Relaxed structures from a DFT study of an O vacancy in amorphous In-Ga-Zn oxide (In:Ga:Zn = 2:1:3)

They can include metastable forms and reference structures, such as a clean host or a free molecule. Learned potentials proposed many of the starting structures, and made any amorphous part.

A periodic cell (Ga12In24O89Zn36, charge +2), relaxed in r2SCAN:
161
Lattice="12.6884 0 0 0 12.6884 0 0 0 12.6884" pbc="T T T"
O 4.439 5.766 0.037
O 1.615 1.661 0.5
O 12.171 3.802 0.522
In 6.038 2.09 0.553
Ga 1.299 3.525 0.594
Zn 8.531 10.264 0.606
O 12.531 11.92 0.579
O 7.05 12.681 0.597
O 4.232 12.073 0.693
Zn 8.462 3.981 0.806
Zn 11.086 5.371 0.911
O 8.812 8.334 1.038
O 5.596 9.145 0.98
O 9.716 11.648 1.134
Zn 3.286 0.834 1.483
In 8.852 0.864 1.46
O 2.002 9.85 1.539
Ga 3.531 5.604 1.642
O 6.89 6.29 1.644
Zn 3.794 8.897 1.569
O 10.961 1.429 1.721
In 0.731 8.117 1.679
O 4.427 2.31 1.763
In 5.788 11.228 1.828
Ga 11.307 11.255 1.818
O 2.263 4.307 1.946
O 7.46 2.508 1.992
O 11.809 6.766 2.015
Zn 7.085 8.354 2.028
In 0.374 0.799 2.088
O 9.744 4.397 2.145
O 2.776 7.239 2.072
Zn 10.279 8.098 2.185
O 11.626 9.534 2.337
O 7.62 10.308 2.531
O 2.204 0.121 2.974
Zn 2.652 10.906 3.016
In 11.009 3.042 3.077
O 4.621 5.141 3.088
O 4.382 10.096 3.153
O 0.307 2.518 3.31
Ga 6.228 5.963 3.339
Zn 4.243 3.234 3.416
O 12.04 12.005 3.427
Zn 6.743 1.547 3.533
O 8.57 0.742 3.647
Zn 1.462 3.998 3.699
Zn 9.187 5.378 3.694
O 6.072 12.362 3.691
O 9.759 7.29 3.931
O 6.523 7.767 3.929
O 0.72 8.197 3.855
Zn 2.363 7.106 4.133
In 8.156 11.46 4.213
In 11.911 6.698 4.294
In 12.612 10.087 4.271
O 10.982 4.786 4.406
O 7.448 5.201 4.499
Zn 4.97 8.873 4.535
O 1.15 5.652 4.553
O 5.595 2.553 4.709
Zn 2.062 0.019 4.929
O 2.696 2.92 4.888
O 1.837 10.721 4.918
Zn 11.477 0.457 4.974
O 10.621 2.265 5.09
O 3.952 7.32 5.109
In 8.219 7.919 5.188
In 5.181 11.919 5.487
Zn 8.966 1.268 5.601
Zn 6.849 3.797 5.65
O 9.886 12.202 5.585
O 8.211 9.926 5.653
O 11.356 9.511 5.795
O 0.526 0.758 5.913
Ga 11.104 3.843 5.986
O 3.568 0.347 6.145
Ga 1.294 2.444 6.098
O 4.704 10.039 6.085
In 4.252 2.466 6.351
O 11.873 6.713 6.412
Zn 0.852 5.687 6.512
O 0.145 3.755 6.576
Zn 9.986 10.573 6.63
O 6.903 12.222 6.609
O 7.887 2.458 6.658
In 2.684 9.819 6.689
O 5.199 4.37 6.808
In 4.326 6.491 6.915
O 1.361 8.174 6.935
O 8.399 7.195 7.07
Ga 12.388 8.932 7.236
O 10.124 4.597 7.301
Zn 7.411 10.542 7.473
O 2.449 2.391 7.577
Zn 12.54 12.521 7.631
O 2.428 5.729 7.652
O 0.413 10.667 7.69
Zn 6.875 1.056 7.831
In 10.296 6.667 7.806
O 3.742 8.276 8.028
O 11.059 0.979 8.122
Zn 8.776 3.543 8.063
O 5.035 1.615 8.175
In 3.167 0.432 8.424
O 9.197 10.849 8.367
O 3.065 10.991 8.46
Ga 5.639 4.487 8.643
O 5.614 6.314 8.567
Ga 2.143 7.493 8.592
O 11.326 8.331 8.583
Zn 2.351 3.995 8.657
O 6.667 9.26 8.684
In 7.343 7.329 8.943
Zn 9.63 0.016 9.006
O 1.125 0.18 9.106
O 7.238 3.888 9.184
In 4.723 9.816 9.212
O 7.96 0.951 9.415
In 11.777 2.444 9.367
O 0.582 3.869 9.514
Ga 1.218 10.851 9.495
O 4.153 4.029 9.692
O 9.144 6.575 9.669
O 1.393 8.893 9.651
O 9.942 3.385 9.84
Zn 4.811 2.187 10.109
O 2.209 6.476 10.234
Zn 9.252 10.175 10.228
O 5.415 11.605 10.185
O 3.334 1.06 10.514
Zn 10.277 5.154 10.545
In 12.075 8.504 10.578
O 12.358 10.688 10.631
In 8.027 2.71 10.743
Ga 0.744 5.307 10.704
O 11.911 6.257 10.721
O 9.498 12.058 10.899
Zn 3.564 5.243 11.11
O 4.218 8.951 11.052
In 7.218 12.26 11.097
In 1.4 0.758 11.207
O 12.047 1.315 11.173
O 2.133 11.42 11.231
O 6.215 1.632 11.259
Zn 2.472 8.308 11.277
O 10.184 8.919 11.317
O 6.876 7.122 11.424
Zn 4.037 11.909 11.478
Zn 11.3 12.046 11.525
O 7.58 10.146 11.584
In 8.949 7.383 11.838
Zn 6.007 8.95 11.786
O 1.906 4.49 11.874
O 6.877 4.076 12.323
O 0.795 8.441 12.286
O 9.592 5.47 12.355
O 9.15 2.282 12.47
Zn 11.089 2.307 12.575
Ga 6.296 5.805 12.641
Zn 1.092 10.496 12.569

A periodic cell (Ga12In24O89Zn36, charge +2), relaxed in HSE06:
161
Lattice="12.6884 0 0 0 12.6884 0 0 0 12.6884" pbc="T T T"
O 4.441 5.744 0.037
O 1.618 1.657 0.503
O 12.175 3.8 0.529
In 6.051 2.092 0.551
Ga 1.298 3.52 0.592
Zn 8.512 10.281 0.623
O 12.513 11.926 0.596
O 7.052 12.678 0.596
O 4.242 12.072 0.708
Zn 8.473 3.97 0.801
Zn 11.086 5.375 0.898
O 8.812 8.348 1.036
O 5.591 9.153 0.978
O 9.695 11.647 1.207
Zn 3.291 0.83 1.502
In 8.847 0.865 1.465
O 1.985 9.847 1.533
Ga 3.536 5.603 1.641
O 6.877 6.295 1.649
Zn 3.784 8.901 1.564
O 10.953 1.428 1.735
In 0.73 8.12 1.673
O 4.473 2.27 1.796
In 5.772 11.218 1.843
Ga 11.303 11.264 1.842
O 2.284 4.291 1.933
O 7.463 2.49 1.985
O 11.811 6.776 2.003
Zn 7.075 8.349 2.019
In 0.376 0.797 2.09
O 9.753 4.394 2.139
O 2.771 7.232 2.056
Zn 10.283 8.108 2.181
O 11.626 9.544 2.351
O 7.593 10.309 2.541
O 2.193 0.111 2.977
Zn 2.638 10.894 3.018
In 11.017 3.051 3.068
O 4.625 5.148 3.086
O 4.364 10.075 3.143
O 0.303 2.521 3.282
Ga 6.235 5.961 3.343
Zn 4.256 3.244 3.42
O 12.057 12.001 3.437
Zn 6.705 1.527 3.514
O 8.537 0.738 3.649
Zn 1.474 3.987 3.688
Zn 9.188 5.38 3.688
O 6.054 12.335 3.715
O 0.713 8.192 3.84
O 9.761 7.293 3.923
O 6.535 7.758 3.941
Zn 2.366 7.103 4.118
In 8.143 11.468 4.197
In 11.919 6.688 4.273
In 12.612 10.073 4.274
O 10.984 4.788 4.391
O 7.446 5.169 4.478
O 1.153 5.649 4.527
Zn 4.967 8.866 4.531
O 5.584 2.538 4.72
Zn 2.051 0.004 4.936
O 2.69 2.912 4.894
O 1.827 10.708 4.929
Zn 11.476 0.469 4.962
O 10.624 2.281 5.072
O 3.947 7.314 5.118
In 8.239 7.956 5.16
In 5.185 11.926 5.521
Zn 8.967 1.288 5.576
Zn 6.834 3.786 5.649
O 8.214 9.949 5.633
O 9.882 12.22 5.569
O 11.378 9.538 5.816
O 0.523 0.764 5.919
Ga 11.107 3.858 5.974
O 3.565 0.344 6.147
Ga 1.297 2.441 6.106
O 4.692 10.044 6.065
In 4.243 2.457 6.352
O 11.872 6.696 6.377
O 0.149 3.756 6.547
Zn 0.853 5.683 6.486
Zn 9.982 10.602 6.613
O 6.883 12.225 6.643
O 7.893 2.461 6.661
In 2.701 9.818 6.691
O 5.178 4.357 6.809
In 4.313 6.489 6.915
O 1.362 8.205 6.944
O 8.435 7.23 7.029
O 10.13 4.601 7.296
Ga 12.402 8.977 7.263
Zn 7.426 10.552 7.484
O 2.451 2.389 7.578
O 2.42 5.742 7.642
O 0.4 10.692 7.731
Zn 12.559 12.556 7.655
Zn 6.878 1.073 7.845
In 10.311 6.674 7.771
O 3.746 8.268 8.033
Zn 8.781 3.552 8.066
O 11.068 0.991 8.169
O 5.023 1.608 8.17
In 3.173 0.427 8.43
O 9.209 10.846 8.369
O 5.661 6.309 8.505
O 3.081 10.988 8.453
Zn 2.349 4 8.647
Ga 5.643 4.489 8.632
Ga 2.141 7.499 8.586
O 11.367 8.291 8.581
O 6.654 9.257 8.672
In 7.365 7.348 8.875
Zn 9.626 0.01 9.024
O 1.151 0.174 9.124
O 7.224 3.853 9.181
In 4.72 9.812 9.224
O 7.952 0.935 9.442
In 11.76 2.458 9.402
O 0.57 3.87 9.5
Ga 1.219 10.851 9.511
O 9.132 6.586 9.624
O 1.392 8.892 9.65
O 4.161 4.042 9.684
O 9.934 3.397 9.851
Zn 4.81 2.19 10.104
O 2.201 6.467 10.222
Zn 9.255 10.184 10.248
O 5.42 11.585 10.211
O 3.338 1.06 10.512
Zn 10.253 5.186 10.536
In 12.077 8.488 10.582
In 8.025 2.699 10.745
Ga 0.74 5.301 10.691
O 11.914 6.25 10.732
O 12.374 10.67 10.663
O 9.511 12.056 10.919
O 4.217 8.944 11.047
Zn 3.55 5.231 11.114
In 7.211 12.258 11.112
In 1.418 0.761 11.21
O 12.072 1.324 11.183
O 2.13 11.429 11.242
O 6.212 1.643 11.268
Zn 2.467 8.295 11.262
O 10.182 8.887 11.289
O 6.878 7.119 11.447
Zn 4.035 11.904 11.493
Zn 11.319 12.051 11.522
O 7.586 10.155 11.587
In 8.93 7.396 11.842
Zn 6.009 8.945 11.789
O 1.891 4.472 11.859
O 6.881 4.076 12.334
O 0.793 8.433 12.286
O 9.586 5.497 12.35
O 9.151 2.275 12.465
Zn 11.093 2.299 12.592
Ga 6.297 5.8 12.648
Zn 1.063 10.495 12.561

A periodic cell (Ga12In24O89Zn36, charge +2), relaxed in r2SCAN:
161
Lattice="12.6884 0 0 0 12.6884 0 0 0 12.6884" pbc="T T T"
O 4.404 5.513 0.087
Ga 6.192 6.04 0.08
O 1.588 1.624 0.471
O 12.383 11.855 0.53
In 6.035 2.407 0.554
Ga 1.281 3.486 0.614
O 4.104 11.996 0.619
O 7.026 0.272 0.693
O 12.146 3.738 0.66
Zn 8.479 10.295 0.769
Zn 8.331 4.259 0.927
Zn 11.092 5.36 0.94
O 5.476 7.904 0.944
O 8.777 8.366 1.076
Zn 3.375 0.833 1.505
Zn 3.787 8.648 1.54
In 8.78 1.046 1.583
O 2.023 9.774 1.559
Ga 3.493 5.524 1.681
O 7.167 5.939 1.704
In 0.69 8.091 1.697
In 5.806 11.398 1.684
O 10.925 1.377 1.751
O 4.396 2.387 1.758
O 9.502 11.583 1.809
Ga 11.273 11.245 1.879
O 2.234 4.218 2.001
O 11.787 6.755 2.046
In 0.399 0.768 2.068
O 7.403 2.702 2.1
O 2.641 7.106 2.095
Zn 7.035 8.295 2.065
O 9.775 4.406 2.173
Zn 10.266 8.07 2.213
O 11.621 9.515 2.348
O 7.333 10.221 2.615
O 4.5 9.931 2.836
O 2.23 0.08 2.929
Zn 2.839 10.906 2.917
In 11.061 3.07 3.043
O 4.613 5.169 3.143
Ga 6.307 5.831 3.336
Zn 6.495 1.55 3.426
O 0.301 2.431 3.379
O 12.143 11.989 3.409
O 5.459 12.587 3.442
Zn 4.171 3.245 3.458
O 8.248 0.683 3.705
Zn 1.401 3.979 3.741
Zn 9.211 5.347 3.745
O 6.526 7.652 3.928
O 0.715 8.168 3.873
In 8.515 11.322 3.941
O 9.756 7.276 3.967
Zn 2.35 7.069 4.155
In 0.046 10.095 4.269
O 11.026 4.788 4.438
In 11.898 6.729 4.367
Zn 5.043 8.893 4.394
O 7.493 5.171 4.591
O 1.133 5.63 4.613
O 5.556 2.612 4.748
O 1.996 10.671 4.845
Zn 11.547 0.532 4.894
O 2.674 2.926 4.91
Zn 2.142 12.668 4.903
O 10.541 2.25 5.041
O 3.827 7.552 5.225
In 8.196 7.904 5.209
In 5.311 12.005 5.398
O 9.969 12.181 5.365
Zn 8.868 1.185 5.548
O 8.298 9.94 5.561
Zn 6.869 3.748 5.695
O 11.407 9.462 5.714
O 0.56 0.713 5.893
O 4.854 10.084 5.924
Ga 11.054 3.788 5.987
O 3.619 0.337 6.139
Ga 1.285 2.407 6.106
In 4.243 2.465 6.377
O 11.895 6.745 6.504
Zn 10.072 10.605 6.495
O 0.096 3.687 6.604
Zn 0.818 5.621 6.563
In 2.873 9.698 6.57
O 6.95 12.273 6.633
O 7.901 2.413 6.698
O 5.17 4.395 6.833
In 4.328 6.49 6.906
O 1.383 8.217 6.965
O 8.381 7.246 7.11
Ga 12.379 8.924 7.224
O 10.108 4.596 7.302
Zn 7.477 10.558 7.414
O 2.435 2.37 7.584
O 0.304 10.692 7.639
Zn 12.462 12.542 7.605
O 2.417 5.742 7.67
In 10.266 6.676 7.832
Zn 6.866 1.06 7.909
O 10.994 0.997 8.15
Zn 8.772 3.525 8.08
O 3.784 8.277 8.068
O 5.019 1.61 8.191
O 9.315 10.956 8.219
In 3.153 0.372 8.366
O 3.053 10.938 8.382
Zn 2.362 3.981 8.643
O 5.611 6.334 8.578
Ga 2.151 7.519 8.595
O 11.237 8.427 8.591
Ga 5.625 4.508 8.669
O 6.705 9.335 8.695
In 7.32 7.377 8.991
Zn 9.546 0.064 9.074
O 1.089 0.167 9.059
O 7.224 3.886 9.173
In 4.746 9.865 9.227
In 11.745 2.479 9.348
Ga 1.09 10.843 9.412
O 7.924 0.978 9.533
O 0.595 3.854 9.519
O 4.125 4.019 9.691
O 9.135 6.586 9.683
O 1.325 8.898 9.653
Zn 9.997 10.193 9.848
O 9.921 3.402 9.868
Zn 4.768 2.152 10.106
O 5.404 11.663 10.167
O 2.217 6.503 10.264
O 12.056 10.705 10.351
O 3.293 0.999 10.472
Zn 10.239 5.165 10.567
In 12.073 8.434 10.611
Ga 0.753 5.311 10.677
O 11.91 6.246 10.659
In 7.973 2.809 10.819
O 9.39 11.887 10.98
In 1.355 0.776 11.147
Zn 3.533 5.184 11.132
O 4.128 9.113 11.112
O 11.99 1.327 11.168
O 1.945 11.39 11.184
In 7.154 12.306 11.223
O 6.153 1.72 11.31
Zn 2.419 8.353 11.273
O 10.153 8.954 11.308
O 6.875 7.217 11.381
Zn 3.937 11.86 11.409
Zn 11.26 12.086 11.493
In 8.934 7.422 11.843
O 1.84 4.503 11.912
Zn 5.838 8.898 11.965
O 6.864 4.246 12.269
O 0.739 8.494 12.297
O 9.629 5.545 12.38
O 6.878 10.46 12.415
O 9.109 2.352 12.531
Zn 11.027 2.314 12.594
Zn 1.147 10.518 12.687

A periodic cell (Ga12In24O89Zn36, charge +2), relaxed in HSE06:
161
Lattice="12.6884 0 0 0 12.6884 0 0 0 12.6884" pbc="T T T"
Zn 1.115 10.512 0.006
O 4.405 5.528 0.077
Ga 6.197 6.035 0.08
O 1.583 1.622 0.473
In 6.046 2.4 0.556
Ga 1.281 3.485 0.602
O 12.154 3.75 0.625
O 12.37 11.862 0.551
O 4.121 11.996 0.632
O 7.035 0.261 0.697
Zn 8.465 10.31 0.792
Zn 8.33 4.258 0.93
Zn 11.09 5.359 0.93
O 5.476 7.907 0.947
O 8.783 8.38 1.072
Zn 3.364 0.828 1.504
In 8.776 1.05 1.581
Zn 3.788 8.646 1.552
O 2.01 9.768 1.561
Ga 3.5 5.527 1.669
O 7.167 5.941 1.7
In 0.695 8.088 1.691
In 5.803 11.4 1.702
O 10.913 1.387 1.763
O 4.434 2.346 1.781
O 9.504 11.593 1.829
Ga 11.268 11.256 1.903
O 2.252 4.21 1.978
O 11.79 6.765 2.031
In 0.396 0.771 2.071
O 7.407 2.686 2.09
O 2.637 7.1 2.08
Zn 7.034 8.303 2.06
O 9.786 4.4 2.168
Zn 10.274 8.081 2.209
O 11.624 9.528 2.359
O 7.333 10.236 2.616
O 4.494 9.923 2.845
O 2.219 0.074 2.926
Zn 2.828 10.894 2.922
In 11.049 3.068 3.055
O 4.628 5.165 3.114
O 0.29 2.444 3.344
Ga 6.311 5.841 3.333
Zn 6.483 1.539 3.424
O 12.152 11.991 3.417
Zn 4.187 3.253 3.456
O 5.497 12.548 3.481
O 8.252 0.698 3.702
Zn 1.416 3.97 3.723
Zn 9.207 5.355 3.736
O 6.549 7.656 3.928
O 0.707 8.162 3.861
In 8.494 11.35 3.941
O 9.763 7.282 3.961
Zn 2.348 7.065 4.149
In 11.903 6.715 4.346
In 0.044 10.082 4.261
O 11.016 4.79 4.431
Zn 5.026 8.869 4.403
O 7.486 5.148 4.569
O 1.128 5.624 4.587
O 5.545 2.597 4.755
Zn 11.542 0.534 4.894
O 2.666 2.915 4.909
O 1.973 10.67 4.856
Zn 2.126 12.665 4.903
O 10.554 2.267 5.044
O 3.867 7.465 5.192
In 8.216 7.935 5.186
In 5.291 11.988 5.426
O 9.956 12.2 5.36
Zn 8.878 1.218 5.532
O 8.298 9.96 5.541
Zn 6.848 3.746 5.692
O 11.431 9.501 5.735
O 0.553 0.726 5.898
O 4.801 10.074 5.911
Ga 11.062 3.811 5.987
O 3.607 0.331 6.144
Ga 1.287 2.411 6.112
In 4.234 2.453 6.375
Zn 0.82 5.626 6.537
O 11.891 6.738 6.469
Zn 10.061 10.626 6.48
O 0.106 3.699 6.577
In 2.847 9.742 6.605
O 7.9 2.418 6.701
O 6.907 12.255 6.664
O 5.149 4.377 6.838
In 4.317 6.485 6.912
O 1.389 8.241 6.965
O 8.405 7.269 7.075
Ga 12.395 8.957 7.237
O 10.114 4.603 7.307
Zn 7.487 10.563 7.433
O 2.437 2.369 7.582
Zn 12.492 12.569 7.627
O 2.408 5.753 7.666
O 0.325 10.708 7.669
In 10.276 6.688 7.8
Zn 6.861 1.065 7.915
Zn 8.772 3.533 8.085
O 3.78 8.276 8.067
O 11.011 1 8.194
O 5.005 1.604 8.19
O 9.323 10.949 8.224
In 3.16 0.375 8.378
O 3.083 10.948 8.394
O 5.645 6.325 8.531
Zn 2.359 3.983 8.636
Ga 2.151 7.524 8.589
O 11.272 8.398 8.584
Ga 5.626 4.504 8.66
O 6.695 9.319 8.688
In 7.336 7.379 8.943
Zn 9.539 0.06 9.082
O 1.113 0.161 9.081
O 7.213 3.865 9.178
In 4.751 9.857 9.235
In 11.728 2.484 9.39
Ga 1.082 10.846 9.442
O 7.917 0.969 9.547
O 0.579 3.853 9.505
O 9.13 6.598 9.643
O 4.13 4.024 9.686
O 1.321 8.899 9.651
O 9.915 3.411 9.88
Zn 10.003 10.204 9.869
Zn 4.766 2.15 10.11
O 5.416 11.642 10.187
O 2.206 6.499 10.253
O 12.058 10.696 10.375
O 3.294 0.993 10.48
Zn 10.221 5.193 10.558
In 12.074 8.415 10.608
Ga 0.751 5.302 10.666
O 11.917 6.24 10.672
In 7.967 2.798 10.82
O 9.391 11.883 10.988
Zn 3.528 5.184 11.128
O 4.13 9.107 11.105
In 1.367 0.77 11.157
O 12.01 1.327 11.183
O 1.938 11.391 11.203
In 7.149 12.301 11.235
O 6.152 1.72 11.321
Zn 2.415 8.348 11.258
O 10.159 8.918 11.284
O 6.881 7.21 11.393
Zn 3.942 11.846 11.421
Zn 11.262 12.092 11.504
In 8.92 7.432 11.847
O 1.839 4.478 11.885
Zn 5.84 8.893 11.968
O 6.859 4.236 12.279
O 0.735 8.495 12.296
O 9.621 5.568 12.375
O 6.878 10.461 12.418
O 9.105 2.34 12.522
Zn 11.024 2.317 12.608

A periodic cell (Ga12In24O89Zn36, charge +2), relaxed in r2SCAN:
161
Lattice="12.6884 0 0 0 12.6884 0 0 0 12.6884" pbc="T T T"
O 4.47 5.801 0.008
Zn 1.066 10.72 0.024
O 1.633 1.743 0.426
O 2.211 9.146 0.362
O 7.021 0.015 0.559
In 6.056 2.167 0.557
Ga 1.309 3.574 0.597
Zn 8.569 10.385 0.573
O 4.058 11.958 0.615
O 12.511 12.175 0.566
O 12.168 3.881 0.776
Zn 8.447 4.014 0.844
Zn 11.061 5.514 0.919
O 5.672 9.154 0.902
O 12.263 9.653 0.908
O 8.899 8.455 0.97
O 9.853 11.736 1.033
In 0.694 7.933 1.327
Zn 3.306 0.85 1.407
Zn 3.841 8.765 1.358
In 8.837 0.887 1.509
Ga 3.575 5.595 1.626
O 6.939 6.349 1.6
O 4.379 2.386 1.655
In 5.75 11.23 1.709
O 10.912 1.522 1.76
Ga 11.416 11.062 1.791
In 0.39 0.889 2.047
O 2.306 4.313 1.956
Zn 7.158 8.386 1.972
O 7.445 2.493 2.057
O 9.717 4.495 2.133
O 11.711 6.875 2.085
O 2.741 7.189 2.057
Zn 10.261 8.269 2.287
O 7.583 10.354 2.461
O 2.23 0.118 2.937
In 11.1 3.191 2.991
O 4.216 9.849 2.968
O 4.668 5.184 3.088
O 10.629 9.986 3.211
Zn 2.885 11.066 3.161
Ga 6.308 5.953 3.285
O 12.238 12.02 3.34
Zn 6.61 1.367 3.446
O 0.353 2.542 3.386
Zn 4.251 3.24 3.357
O 5.405 12.512 3.372
O 8.37 0.443 3.611
O 0.634 8.384 3.612
Zn 1.468 4.115 3.687
Zn 9.222 5.402 3.738
O 6.555 7.753 3.925
In 8.897 11.103 3.943
Zn 2.286 7.278 4.003
O 9.721 7.293 3.965
In 11.909 6.775 4.255
O 11.031 4.814 4.411
Zn 5.042 8.85 4.417
In 12.566 10.158 4.391
O 7.47 5.206 4.495
O 1.164 5.782 4.545
O 5.628 2.551 4.642
Zn 11.578 0.567 4.784
O 2.75 3.012 4.794
Zn 2.097 0.038 4.95
O 10.559 2.263 4.956
O 1.895 10.726 4.967
O 3.68 7.651 5.267
In 8.232 7.912 5.257
In 5.361 11.993 5.348
Zn 8.901 1.147 5.459
O 10.078 12.23 5.478
Zn 6.894 3.756 5.577
O 8.402 9.93 5.641
O 0.553 0.841 5.869
Ga 11.105 3.756 5.938
O 4.941 10.079 5.931
Ga 1.354 2.542 5.992
O 3.673 0.34 6.064
O 11.608 9.8 6.172
In 4.298 2.491 6.27
O 11.871 6.827 6.337
O 0.16 3.79 6.548
Zn 0.806 5.754 6.521
In 2.962 9.587 6.468
O 7.916 2.418 6.572
O 6.983 12.312 6.551
O 5.167 4.426 6.731
Zn 10.089 10.776 6.745
In 4.237 6.453 6.89
O 8.508 7.141 7.101
O 1.363 8.41 7.181
O 10.177 4.489 7.303
O 2.526 2.422 7.434
Zn 7.48 10.605 7.351
Ga 12.365 8.972 7.6
Zn 12.504 0.428 7.68
O 2.344 5.748 7.722
Zn 6.891 1.095 7.807
In 10.393 6.511 7.82
Zn 8.773 3.435 8.024
O 3.79 8.242 8.033
O 5.058 1.655 8.121
O 10.981 1.368 8.18
In 3.239 0.413 8.256
O 3.062 10.911 8.298
O 9.175 11.077 8.366
O 5.653 6.339 8.474
Ga 5.618 4.517 8.581
O 6.765 9.299 8.566
Zn 2.301 3.931 8.703
Ga 2.162 7.569 8.705
O 1.207 0.041 8.842
O 11.81 7.689 8.806
In 7.376 7.344 8.909
O 12.35 10.384 8.913
Zn 9.689 0.253 9.08
O 7.185 3.855 9.102
In 4.822 9.838 9.107
O 7.883 0.956 9.446
Ga 1.413 10.889 9.406
In 11.75 2.888 9.501
O 1.098 2.884 9.745
O 4.157 4.061 9.673
O 9.204 6.675 9.678
O 9.72 3.366 9.828
Zn 4.752 2.199 10.046
O 11.98 5.009 10.043
O 1.555 9.012 9.969
Zn 9.255 10.371 10.172
O 5.331 11.619 10.16
O 2.248 6.576 10.309
O 3.337 0.965 10.379
Zn 10.097 5.127 10.533
In 12.167 8.701 10.585
In 7.928 2.746 10.751
In 1.313 1.116 10.934
O 4.487 8.844 10.865
O 9.552 12.195 10.894
Ga 0.648 5.73 11.027
Zn 3.524 5.224 11.1
In 7.128 12.325 11.051
O 11.899 1.47 11.217
O 10.268 9.111 11.16
O 1.789 11.584 11.153
O 6.122 1.685 11.267
O 6.996 7.165 11.389
Zn 2.761 8.352 11.372
Zn 3.867 11.976 11.392
O 7.653 10.257 11.525
Zn 6.156 9.008 11.716
In 9.076 7.532 11.782
O 1.834 4.643 11.928
O 0.021 7.169 12.021
Zn 11.01 12.512 12.007
O 6.902 4.131 12.335
O 9.646 5.602 12.328
O 9.098 2.333 12.504
Zn 11.043 2.502 12.638
Ga 6.339 5.884 12.588

A periodic cell (Ga12In24O89Zn36, charge +2), relaxed in HSE06:
161
Lattice="12.6884 0 0 0 12.6884 0 0 0 12.6884" pbc="T T T"
O 4.477 5.792 0.013
Zn 1.063 10.724 0.035
O 1.637 1.739 0.433
O 2.203 9.145 0.362
O 7.027 0.01 0.554
In 6.065 2.171 0.551
Ga 1.315 3.567 0.602
Zn 8.563 10.397 0.577
O 4.074 11.962 0.623
O 12.514 12.179 0.587
O 12.18 3.886 0.781
Zn 8.453 3.992 0.843
Zn 11.059 5.514 0.916
O 5.672 9.174 0.905
O 12.267 9.666 0.943
O 8.9 8.464 0.964
O 9.856 11.743 1.045
In 0.69 7.946 1.325
Zn 3.31 0.841 1.428
Zn 3.836 8.783 1.358
In 8.834 0.884 1.505
Ga 3.577 5.602 1.627
O 6.93 6.359 1.606
O 4.417 2.353 1.68
In 5.75 11.232 1.718
O 10.904 1.521 1.773
Ga 11.416 11.076 1.808
O 2.329 4.302 1.947
O 7.446 2.473 2.044
O 2.732 7.187 2.048
Zn 7.156 8.393 1.963
In 0.398 0.886 2.053
O 9.726 4.486 2.123
O 11.716 6.885 2.074
Zn 10.27 8.289 2.277
O 7.583 10.366 2.463
O 2.227 0.105 2.946
In 11.102 3.19 2.989
O 4.208 9.84 2.972
O 4.673 5.194 3.083
O 10.62 10.004 3.223
Zn 2.873 11.047 3.195
Ga 6.312 5.959 3.289
Zn 6.594 1.355 3.436
O 0.35 2.544 3.358
Zn 4.262 3.254 3.359
O 12.249 12.015 3.353
O 5.421 12.479 3.4
O 8.37 0.45 3.605
O 0.622 8.389 3.614
Zn 1.477 4.111 3.674
Zn 9.223 5.405 3.724
O 9.722 7.296 3.949
O 6.561 7.751 3.935
In 8.892 11.123 3.935
Zn 2.282 7.278 3.998
In 11.912 6.769 4.233
O 11.035 4.818 4.389
Zn 5.028 8.837 4.422
In 12.558 10.151 4.396
O 7.47 5.176 4.467
O 1.158 5.781 4.526
O 5.617 2.537 4.652
Zn 11.58 0.575 4.782
O 2.743 3.011 4.799
Zn 2.079 0.031 4.963
O 10.572 2.282 4.952
O 1.884 10.716 4.983
In 8.248 7.949 5.222
O 3.675 7.632 5.279
Zn 8.916 1.174 5.439
In 5.343 11.988 5.371
O 10.073 12.246 5.467
Zn 6.88 3.748 5.574
O 8.403 9.951 5.624
O 0.549 0.864 5.874
Ga 11.106 3.784 5.926
O 4.908 10.079 5.919
Ga 1.356 2.556 5.997
O 3.66 0.336 6.073
O 11.627 9.824 6.185
In 4.287 2.482 6.271
O 11.863 6.824 6.304
O 0.158 3.804 6.527
Zn 0.806 5.762 6.503
In 2.959 9.58 6.484
O 7.92 2.415 6.572
O 6.94 12.3 6.581
O 5.146 4.414 6.735
Zn 10.083 10.787 6.723
In 4.226 6.446 6.898
O 8.509 7.183 7.06
O 1.367 8.413 7.191
O 10.15 4.519 7.267
O 2.524 2.419 7.432
Zn 7.489 10.609 7.365
Ga 12.375 8.986 7.604
Zn 12.524 0.477 7.693
O 2.34 5.752 7.718
Zn 6.89 1.102 7.815
In 10.374 6.534 7.77
Zn 8.78 3.441 8.024
O 3.792 8.232 8.04
O 5.043 1.642 8.114
O 10.993 1.376 8.227
In 3.235 0.406 8.257
O 3.07 10.903 8.311
O 5.682 6.327 8.435
O 9.188 11.064 8.364
Ga 5.619 4.51 8.574
O 6.741 9.295 8.557
Zn 2.304 3.918 8.709
Ga 2.168 7.561 8.707
O 1.219 0.025 8.838
O 11.792 7.684 8.77
In 7.381 7.359 8.857
O 12.358 10.363 8.939
Zn 9.687 0.239 9.089
O 7.169 3.816 9.096
In 4.815 9.833 9.123
Ga 1.415 10.881 9.416
O 7.878 0.941 9.465
In 11.74 2.881 9.556
O 9.182 6.687 9.637
O 1.085 2.856 9.732
O 4.164 4.063 9.672
O 9.713 3.382 9.831
Zn 4.756 2.189 10.039
O 1.549 8.997 9.963
O 11.988 4.991 10.079
Zn 9.275 10.373 10.187
O 5.337 11.603 10.181
O 2.247 6.563 10.306
O 3.334 0.959 10.372
Zn 10.094 5.16 10.506
In 12.161 8.665 10.552
In 7.934 2.735 10.748
In 1.322 1.114 10.933
O 4.481 8.847 10.871
O 9.566 12.187 10.902
Ga 0.656 5.726 11.041
Zn 3.525 5.219 11.108
O 10.277 9.073 11.139
In 7.122 12.319 11.06
O 11.917 1.474 11.246
O 1.778 11.586 11.155
O 6.127 1.694 11.273
O 6.997 7.166 11.408
Zn 2.751 8.354 11.366
Zn 3.867 11.978 11.4
O 7.658 10.264 11.52
Zn 6.157 9.006 11.721
In 9.059 7.538 11.78
O 1.835 4.626 11.924
O 0.049 7.184 12.011
Zn 11.016 12.515 12.02
O 6.907 4.132 12.344
O 9.661 5.631 12.309
O 9.101 2.325 12.497
Ga 6.344 5.883 12.598
Zn 11.048 2.503 12.665
